Relaxed structures from a DFT study of Ir(111) under a methylated silica monolayer that faces it with 4 metal-bound oxygens per Si8O12 cell

They can include metastable forms and reference structures, such as a clean host or a free molecule. Learned potentials proposed many of the starting structures, and made any amorphous part.

A slab (C4H12Ir52O16Si8), relaxed in r2SCAN+rVV10 with the first 26 atoms held:
92
Lattice="9.4881 2.3477 0 -6.7772 7.0431 0 0 0 30" pbc="T T F"
Ir 0 0 7.5
Ir -1.355 2.348 7.5
Ir 1.355 2.348 7.5
Ir 4.066 2.348 7.5
Ir 6.777 2.348 7.5
Ir -2.711 4.695 7.5
Ir 0 4.695 7.5
Ir 2.711 4.695 7.5
Ir 5.422 4.695 7.5
Ir -4.066 7.043 7.5
Ir -1.355 7.043 7.5
Ir 1.355 7.043 7.5
Ir 4.066 7.043 7.5
Ir 0 1.565 9.713
Ir 2.711 1.565 9.713
Ir 5.422 1.565 9.713
Ir -1.355 3.913 9.713
Ir 1.355 3.913 9.713
Ir 4.066 3.913 9.713
Ir 6.777 3.913 9.713
Ir -5.422 6.261 9.713
Ir -2.711 6.261 9.713
Ir 0 6.261 9.713
Ir 2.711 6.261 9.713
Ir 5.422 6.261 9.713
Ir 1.355 8.608 9.713
Ir 1.364 0.775 11.904
Ir -2.716 3.138 11.866
Ir 0.007 3.123 11.875
Ir 2.737 3.119 11.934
Ir 5.423 3.134 11.871
Ir -4.041 5.478 11.942
Ir -1.354 5.512 11.911
Ir 1.357 5.459 11.924
Ir 4.059 5.474 11.902
Ir -2.72 7.82 11.893
Ir 0.011 7.828 11.871
Ir 2.718 7.828 11.88
Ir 8.112 3.15 11.963
Ir 0.03 4.713 14.042
Ir 5.418 4.698 14.047
Ir -1.359 2.331 14.099
Ir 1.343 2.345 14.054
Ir 4.056 2.357 14.054
Ir 6.808 2.355 14.083
Ir -2.722 4.681 14.078
Ir 2.716 4.698 14.111
Ir -4.085 7.032 14.119
Ir -1.325 7.023 14.069
Ir 1.39 7.046 14.066
Ir 4.058 7.048 14.053
Ir 2.703 9.387 14.071
O 5.449 1.546 15.632
O -1.646 3.807 15.719
O 2.856 4.434 16.065
O -3.939 7.084 16.1
Si -2.16 3.499 17.24
O 6.018 4.894 17.185
O 1.954 6.701 17.154
Si 5.723 1.554 17.258
O -6.342 6.668 17.273
Si -4.909 7.425 17.319
O 1.516 1.962 17.425
Si 2.365 5.154 17.396
O 7.297 1.841 17.49
O 4.825 2.708 17.943
O -1.449 7.181 17.898
Si 1.924 8.152 17.881
O -0.963 2.756 18.031
O -2.597 4.843 17.997
O 1.06 4.455 18.07
Si 0.621 2.922 18.382
Si 5.052 4.27 18.354
O 3.622 5.039 18.442
O -4.052 6.966 18.638
Si -2.561 6.301 18.696
C 2.055 7.977 19.712
H 6.833 3.874 19.99
C 5.868 4.385 20.004
H 3.033 7.581 19.994
H 1.29 7.289 20.081
C 0.884 2.508 20.159
H 1.915 8.935 20.216
H 6.043 5.426 20.286
H 0.647 1.462 20.364
H 1.931 2.665 20.427
H -1.08 5.655 20.529
C -2.054 6.145 20.459
H 0.265 3.131 20.807
H 5.243 3.928 20.775
H -1.972 7.128 20.928
H -2.774 5.56 21.034

A slab (C4H12Ir52O16Si8), relaxed in r2SCAN+rVV10 with the first 26 atoms held:
92
Lattice="9.4881 2.3477 0 -6.7772 7.0431 0 0 0 30" pbc="T T F"
Ir 0 0 7.5
Ir -1.355 2.348 7.5
Ir 1.355 2.348 7.5
Ir 4.066 2.348 7.5
Ir 6.777 2.348 7.5
Ir -2.711 4.695 7.5
Ir 0 4.695 7.5
Ir 2.711 4.695 7.5
Ir 5.422 4.695 7.5
Ir -4.066 7.043 7.5
Ir -1.355 7.043 7.5
Ir 1.355 7.043 7.5
Ir 4.066 7.043 7.5
Ir 0 1.565 9.713
Ir 2.711 1.565 9.713
Ir 5.422 1.565 9.713
Ir -1.355 3.913 9.713
Ir 1.355 3.913 9.713
Ir 4.066 3.913 9.713
Ir 6.777 3.913 9.713
Ir -5.422 6.261 9.713
Ir -2.711 6.261 9.713
Ir 0 6.261 9.713
Ir 2.711 6.261 9.713
Ir 5.422 6.261 9.713
Ir 1.355 8.608 9.713
Ir 1.359 0.774 11.886
Ir -2.699 3.12 11.911
Ir -0.009 3.149 11.942
Ir 2.725 3.117 11.9
Ir 5.417 3.122 11.898
Ir 8.137 3.132 11.879
Ir -4.078 5.462 11.912
Ir -1.364 5.477 11.87
Ir 1.36 5.469 11.867
Ir 4.072 5.477 11.895
Ir -2.69 7.819 11.946
Ir 0 7.829 11.866
Ir 2.705 7.803 11.946
Ir 6.783 2.348 14.034
Ir 2.713 4.673 14.041
Ir 5.431 4.691 14.046
Ir -1.349 2.328 14.114
Ir 1.365 2.334 14.058
Ir 4.058 2.339 14.132
Ir -2.716 4.678 14.061
Ir 0.005 4.662 14.072
Ir -6.765 7.031 14.053
Ir -4.072 7.034 14.067
Ir -1.374 7.041 14.075
Ir 4.066 7.035 14.135
Ir 1.363 7.051 14.059
O 0.001 6.376 15.622
O -1.194 1.654 15.988
O 4.324 2.473 16.095
O 3.899 6.669 16.087
O 1.969 3.249 17.179
Si 0.113 6.738 17.23
O -3.667 5.763 17.276
Si 3.464 2.641 17.432
Si 4.365 7.398 17.433
O 0.823 8.172 17.398
Si -1.494 2.224 17.455
O 6.432 4.937 17.645
O -0.614 3.551 17.773
O 1.008 5.594 17.929
O -1.349 6.795 17.853
O 3.369 8.577 17.928
O 3.265 1.223 18.191
Si 0.902 3.983 18.175
Si -2.9 6.772 18.301
O 8.394 3.404 18.516
O 4.249 3.627 18.45
Si 1.868 8.844 18.467
O 4.413 6.276 18.616
Si 5.235 4.876 18.75
C 1.233 3.601 19.945
C -3.017 6.2 20.048
H 1.204 2.522 20.111
H -2.5 5.246 20.168
H 1.921 7.089 20.168
C 1.626 8.14 20.153
H 2.214 3.967 20.254
H -4.054 6.063 20.362
C 5.878 4.674 20.465
H 0.582 8.209 20.468
H 6.32 3.684 20.589
H 0.475 4.065 20.581
H -2.843 3.065 20.706
H -2.551 6.927 20.716
H 2.234 8.675 20.886
H 5.071 4.781 21.193

A slab (C4H12Ir52O16Si8), relaxed in r2SCAN+rVV10 with the first 26 atoms held:
92
Lattice="9.4881 2.3477 0 -6.7772 7.0431 0 0 0 30" pbc="T T F"
Ir 0 0 7.5
Ir -1.355 2.348 7.5
Ir 1.355 2.348 7.5
Ir 4.066 2.348 7.5
Ir 6.777 2.348 7.5
Ir -2.711 4.695 7.5
Ir 0 4.695 7.5
Ir 2.711 4.695 7.5
Ir 5.422 4.695 7.5
Ir -4.066 7.043 7.5
Ir -1.355 7.043 7.5
Ir 1.355 7.043 7.5
Ir 4.066 7.043 7.5
Ir 0 1.565 9.713
Ir 2.711 1.565 9.713
Ir 5.422 1.565 9.713
Ir -1.355 3.913 9.713
Ir 1.355 3.913 9.713
Ir 4.066 3.913 9.713
Ir 6.777 3.913 9.713
Ir -5.422 6.261 9.713
Ir -2.711 6.261 9.713
Ir 0 6.261 9.713
Ir 2.711 6.261 9.713
Ir 5.422 6.261 9.713
Ir 1.355 8.608 9.713
Ir 1.332 0.767 11.932
Ir -2.703 3.115 11.881
Ir 0.023 3.113 11.932
Ir 2.718 3.122 11.862
Ir 8.133 3.127 11.877
Ir -4.06 5.477 11.869
Ir -1.35 5.454 11.924
Ir 1.347 5.483 11.901
Ir 4.069 5.465 11.864
Ir -2.701 7.828 11.893
Ir 0.001 7.831 11.882
Ir 2.738 7.811 11.921
Ir 5.43 3.125 12.003
Ir -2.674 4.717 14.047
Ir 2.712 4.706 14.013
Ir -4.054 6.998 14.037
Ir 1.358 7.007 14.035
Ir 0.005 0.009 14.1
Ir 1.39 2.337 14.081
Ir 4.068 2.346 14.116
Ir -1.353 2.358 14.053
Ir 6.78 2.357 14.107
Ir 0.009 4.691 14.123
Ir 5.415 4.69 14.108
Ir -1.352 7.032 14.07
Ir 4.069 7.03 14.084
O 5.052 6.126 15.75
O 8.09 2.002 15.762
O 2.716 2.413 15.792
O 0.36 4.416 16.069
O -0.485 6.661 17.223
O -1.64 1.843 17.281
Si 2.705 1.776 17.283
Si 7.765 2.572 17.252
Si 4.531 6.135 17.292
Si -0.248 5.066 17.386
O 1.384 0.867 17.462
O 3.127 5.353 17.451
O -2.783 7.883 17.528
O 6.267 2.176 17.716
O -1.671 4.422 17.838
O 4.344 7.657 17.773
Si -1.258 7.815 18.063
O 5.637 5.386 18.206
Si -2.229 2.975 18.305
O 2.039 8.928 18.284
O 2.7 2.933 18.413
Si -5.822 6.642 18.383
O 0.806 4.796 18.601
Si 2.404 4.512 18.651
C -1.212 7.489 19.876
C -1.74 2.574 20.035
H -0.652 2.606 20.13
H -1.656 6.519 20.111
C -5.297 6.856 20.135
H -4.208 6.915 20.197
H -0.18 7.481 20.232
H 7.409 3.923 20.323
C 3.03 4.999 20.314
H 4.103 4.824 20.4
H -1.76 8.26 20.424
H 2.837 6.058 20.499
H 1.067 0.729 20.561
H -2.161 3.294 20.74
H -5.621 6.017 20.755
H 2.521 4.429 21.094

A slab (C4H12Ir52O16Si8), relaxed in r2SCAN+rVV10 with the first 26 atoms held:
92
Lattice="9.4881 2.3477 0 -6.7772 7.0431 0 0 0 30" pbc="T T F"
Ir 0 0 7.5
Ir -1.355 2.348 7.5
Ir 1.355 2.348 7.5
Ir 4.066 2.348 7.5
Ir 6.777 2.348 7.5
Ir -2.711 4.695 7.5
Ir 0 4.695 7.5
Ir 2.711 4.695 7.5
Ir 5.422 4.695 7.5
Ir -4.066 7.043 7.5
Ir -1.355 7.043 7.5
Ir 1.355 7.043 7.5
Ir 4.066 7.043 7.5
Ir 0 1.565 9.713
Ir 2.711 1.565 9.713
Ir 5.422 1.565 9.713
Ir -1.355 3.913 9.713
Ir 1.355 3.913 9.713
Ir 4.066 3.913 9.713
Ir 6.777 3.913 9.713
Ir -5.422 6.261 9.713
Ir -2.711 6.261 9.713
Ir 0 6.261 9.713
Ir 2.711 6.261 9.713
Ir 5.422 6.261 9.713
Ir 1.355 8.608 9.713
Ir 1.348 0.783 11.882
Ir -2.682 3.12 11.915
Ir 2.712 3.125 11.9
Ir 8.133 3.129 11.871
Ir -0.002 3.162 11.921
Ir 5.419 3.161 11.933
Ir -4.071 5.488 11.875
Ir -1.382 5.465 11.916
Ir 1.36 5.484 11.865
Ir 4.068 5.489 11.87
Ir -2.7 7.839 11.915
Ir 0.004 7.831 11.878
Ir 2.711 7.833 12.005
Ir 6.762 2.327 14.048
Ir 1.389 2.372 14.031
Ir 2.721 4.693 14.038
Ir -1.395 7.062 14.038
Ir -1.349 2.33 14.094
Ir 9.468 2.345 14.113
Ir 4.066 2.354 14.117
Ir -2.694 4.719 14.079
Ir 0.024 4.702 14.087
Ir 5.429 4.681 14.061
Ir 1.368 7.032 14.105
Ir -4.072 7.067 14.064
Ir 4.055 7.067 14.087
O 5.409 6.272 15.655
O -0.447 1.32 15.788
O 0.353 6.005 15.766
O 4.125 2.67 16.077
O 7.311 2.135 17.143
O 2.57 0.816 17.241
Si 8.447 3.285 17.251
O 2.349 5.056 17.274
Si 0.806 5.533 17.252
Si 5.327 6.542 17.269
Si 3.821 1.839 17.395
O -5.183 5.412 17.542
O -0.08 4.274 17.733
O -2.705 4.626 17.823
O -1.706 2.227 17.945
O -1.7 7.984 17.903
O 4.832 5.209 18.035
O 0.149 0.422 18.217
Si -5.109 6.904 18.196
O 0.6 6.772 18.275
Si -0.144 8.219 18.287
Si -1.456 3.758 18.405
Si 3.385 4.58 18.449
O 3.489 2.96 18.545
H -3.431 6.457 19.912
C -4.447 6.857 19.914
C 6.793 1.923 19.964
H 6.304 2.899 19.986
C 2.858 5.214 20.098
H 2.779 6.302 20.086
H 7.84 2.059 20.244
C -1.374 3.891 20.239
H 2.363 0.818 20.342
H 1.882 4.812 20.381
H -1.164 4.919 20.545
H -0.584 3.251 20.637
H -5.062 6.228 20.562
H -2.318 3.586 20.695
H -0.461 8.33 20.712
H 3.576 4.923 20.868

A slab (C4H12Ir52O16Si8), relaxed in r2SCAN+rVV10 with the first 26 atoms held:
92
Lattice="9.4881 2.3477 0 -6.7772 7.0431 0 0 0 30" pbc="T T F"
Ir 0 0 7.5
Ir -1.355 2.348 7.5
Ir 1.355 2.348 7.5
Ir 4.066 2.348 7.5
Ir 6.777 2.348 7.5
Ir -2.711 4.695 7.5
Ir 0 4.695 7.5
Ir 2.711 4.695 7.5
Ir 5.422 4.695 7.5
Ir -4.066 7.043 7.5
Ir -1.355 7.043 7.5
Ir 1.355 7.043 7.5
Ir 4.066 7.043 7.5
Ir 0 1.565 9.713
Ir 2.711 1.565 9.713
Ir 5.422 1.565 9.713
Ir -1.355 3.913 9.713
Ir 1.355 3.913 9.713
Ir 4.066 3.913 9.713
Ir 6.777 3.913 9.713
Ir -5.422 6.261 9.713
Ir -2.711 6.261 9.713
Ir 0 6.261 9.713
Ir 2.711 6.261 9.713
Ir 5.422 6.261 9.713
Ir 1.355 8.608 9.713
Ir 1.359 0.784 11.862
Ir 0.002 3.144 11.882
Ir 5.415 3.14 11.872
Ir 8.101 3.127 11.91
Ir -4.051 5.462 11.894
Ir 1.359 5.487 11.872
Ir 4.04 5.464 11.921
Ir -2.707 7.817 11.866
Ir -0.001 7.826 11.87
Ir 2.713 7.859 11.908
Ir -2.687 3.142 11.956
Ir 2.712 3.107 11.964
Ir -1.335 5.486 11.98
Ir 1.381 2.304 14.043
Ir -4.075 7.03 14.033
Ir 1.375 7.083 14.04
Ir -1.386 2.357 14.075
Ir 4.061 2.354 14.075
Ir 6.788 2.371 14.067
Ir -2.718 4.703 14.135
Ir 0.029 4.729 14.102
Ir 2.709 4.723 14.119
Ir 5.399 4.718 14.069
Ir -1.352 7.046 14.064
Ir 4.055 7.045 14.056
Ir 2.719 9.368 14.072
O 0.089 1.427 15.691
O 5.316 1.53 15.675
O 1.357 4.548 15.802
O -2.722 5.188 16.078
Si 0.123 0.868 17.23
Si 4.927 1.77 17.245
Si 1.452 5.182 17.295
O -5.859 6.508 17.29
O 2.185 6.625 17.302
O 3.317 1.826 17.389
Si -3.101 4.432 17.427
O -2.408 2.969 17.511
O 5.503 3.196 17.728
O 4.798 6.544 17.661
O 8.115 2.944 17.775
O -0.039 5.321 17.883
Si 3.456 7.388 17.979
O 0.832 1.969 18.179
Si 6.875 3.891 18.244
O 2.304 4.164 18.233
O -1.232 7.654 18.168
Si 2.324 2.554 18.461
O -2.547 5.366 18.654
Si -1.123 6.146 18.761
C 3.206 7.559 19.799
H 2.348 8.201 20.016
C 6.84 4.065 20.078
C 2.862 2.191 20.184
H 2.909 1.112 20.348
H -5.398 5.653 20.264
H 3.033 6.584 20.261
H -1.719 2.165 20.438
H 3.856 2.606 20.37
H 6.012 4.707 20.389
C -0.616 6.253 20.529
H 6.718 3.093 20.563
H 0.334 6.782 20.629
H 2.176 2.62 20.916
H -0.496 5.257 20.959
H -1.363 6.787 21.119

A slab (C4H16O16Si8), relaxed in r2SCAN+rVV10 with the first 44 atoms held:
44
Lattice="9.4881 2.3477 0 -6.7772 7.0431 0 0 0 30" pbc="T T F"
Si -0.738 5.919 18.339
O 2.572 3.895 16.75
H 3.253 4.588 16.708
H 0.588 4.937 16.749
H 5.337 6.093 16.728
H -1.417 3.398 16.821
O -2.084 2.692 16.859
O -0.334 5.05 17.02
O 4.41 6.211 16.975
O 1.249 1.971 17.886
O 6.028 3.164 17.994
O -5.636 6.316 17.974
O -0.831 7.507 18.046
Si 2.523 2.948 18.068
Si 7.299 4.136 18.202
O 3.78 1.963 18.305
Si 3.983 7.082 18.285
O 8.538 3.153 18.532
Si 0.659 0.671 18.668
Si 5.354 1.851 18.674
O 2.541 6.503 18.73
O -2.194 5.374 18.783
O 2.351 3.907 19.38
O -2.407 2.786 19.478
O 5 6.808 19.522
O 0.28 5.598 19.566
Si -2.892 4.308 19.8
Si 1.888 5.424 19.762
C 1.167 0.674 20.443
H 2.255 0.621 20.53
C 5.605 1.848 20.504
H 6.671 1.848 20.746
H 0.83 1.583 20.945
H 5.152 2.731 20.959
H -6.028 6.857 20.973
H -1.618 8.004 20.961
C 2.339 5.754 21.513
C -2.53 4.69 21.561
H 3.422 5.707 21.643
H -1.454 4.682 21.739
H -2.915 5.674 21.833
H 2.001 6.745 21.823
H -2.991 3.953 22.222
H 1.883 5.017 22.177

A slab (C4H16O16Si8), relaxed in r2SCAN+rVV10 with the first 44 atoms held:
44
Lattice="9.4881 2.3477 0 -6.7772 7.0431 0 0 0 30" pbc="T T F"
Si 2.125 8.303 18.147
H -1.916 2.902 16.726
H -0.278 5.053 16.731
H -0.565 7.596 16.719
H 7.891 2.734 16.772
O -0.015 4.118 16.77
O 1.386 8.845 16.809
O 7.011 4.506 16.987
O -1.12 6.85 16.979
O 0.969 2.003 17.905
O 2.333 6.715 17.939
O 4.622 5.281 17.998
O -3.517 7.613 17.98
Si 0.761 3.593 18.096
Si 6.048 4.581 18.3
Si -2.088 6.923 18.29
O 2.239 4.183 18.363
O -5.89 6.537 18.464
Si 1.796 0.821 18.66
O 5.804 3.045 18.742
O -2.32 5.386 18.733
Si 3.141 5.498 18.653
O -0.174 3.916 19.398
O 1.163 8.613 19.431
O -2.671 2.962 19.533
O -1.333 7.659 19.525
Si 6.386 1.922 19.771
Si -1.725 4.268 19.759
C 2.019 1.208 20.452
C 3.313 5.79 20.468
H 2.585 2.135 20.575
H 3.865 6.714 20.657
H 1.053 1.332 20.948
H 2.333 5.877 20.942
H 3.855 4.973 20.951
H -4.21 7.456 20.963
C 6.265 2.452 21.526
C -1.817 4.804 21.515
H 6.82 3.378 21.684
H -1.249 5.723 21.664
H 5.225 2.625 21.81
H -2.851 4.991 21.81
H 6.674 1.69 22.192
H -1.409 4.038 22.177

A slab (C4H16O16Si8), relaxed in r2SCAN+rVV10 with the first 44 atoms held:
44
Lattice="9.4881 2.3477 0 -6.7772 7.0431 0 0 0 30" pbc="T T F"
Si 2.627 8.096 18.164
H 4.049 1.318 16.448
H 8.904 2.415 16.509
O -1.924 7.884 16.702
H 6.172 2.375 16.77
O 2.923 9.027 16.85
H 1.451 1.159 16.854
O 1.936 1.984 17.039
O 6.686 3.164 17.014
O -3.384 5.898 17.759
O 5.906 5.568 17.909
O 1.418 7.072 17.866
O 1.244 4.391 17.971
Si -2.148 6.911 17.996
O -0.866 5.975 18.246
Si 1.364 2.815 18.319
Si 6.077 4.001 18.273
O 3.898 7.191 18.544
Si -3.983 4.64 18.603
Si 0.707 5.801 18.589
O 4.643 3.389 18.705
O -0.088 2.249 18.755
O -2.43 7.844 19.302
O 2.255 9.07 19.412
O 2.356 2.578 19.589
O 7.064 3.829 19.556
Si 3.959 2.327 19.731
Si -0.834 1.224 19.776
H -2.317 4.566 20.404
C -3.405 4.658 20.356
C 0.986 5.824 20.414
H 2.054 5.779 20.64
H 0.51 4.967 20.896
H -3.69 5.589 20.851
H 5.656 6.171 20.915
H 0.581 6.736 20.859
C -0.401 1.546 21.533
C 4.47 2.592 21.477
H 5.55 2.477 21.581
H 0.677 1.466 21.683
H -0.713 2.548 21.833
H 4.202 3.595 21.814
H 3.983 1.871 22.137
H 8.596 3.176 22.193
